Relaxed structures from a DFT study of a free-standing 0.39 nm thick (001) film of MoSi2 (I4/mmm); 3 atomic layers, both faces Si-terminated and cut 1.29 Å above the next Mo layer

They can include metastable forms, forms that only their symmetry keeps from distorting, and reference structures, such as a clean host or a free molecule. Many lattices were held, and may come from another functional.

A film (1 Mo and 2 Si atoms), relaxed in PBEsol:
3
Lattice="3.2033 0 0 0 3.2033 0 0 0 17.6" pbc="T T F"
Si 0 0 7.587
Mo 1.602 1.602 8.8
Si 0 0 10.013

A film (1 Mo and 2 Si atoms), relaxed in r2SCAN:
3
Lattice="3.2033 0 0 0 3.2033 0 0 0 17.6" pbc="T T F"
Si 0 0 7.584
Mo 1.602 1.602 8.8
Si 0 0 10.016

A film (1 Mo and 2 Si atoms, net moment 1 μB), relaxed in r2SCAN:
3
Lattice="3.2033 0 0 0 3.2033 0 0 0 17.6" pbc="T T F"
Si 0 0 7.578
Mo 1.602 1.602 8.8
Si 0 0 10.022
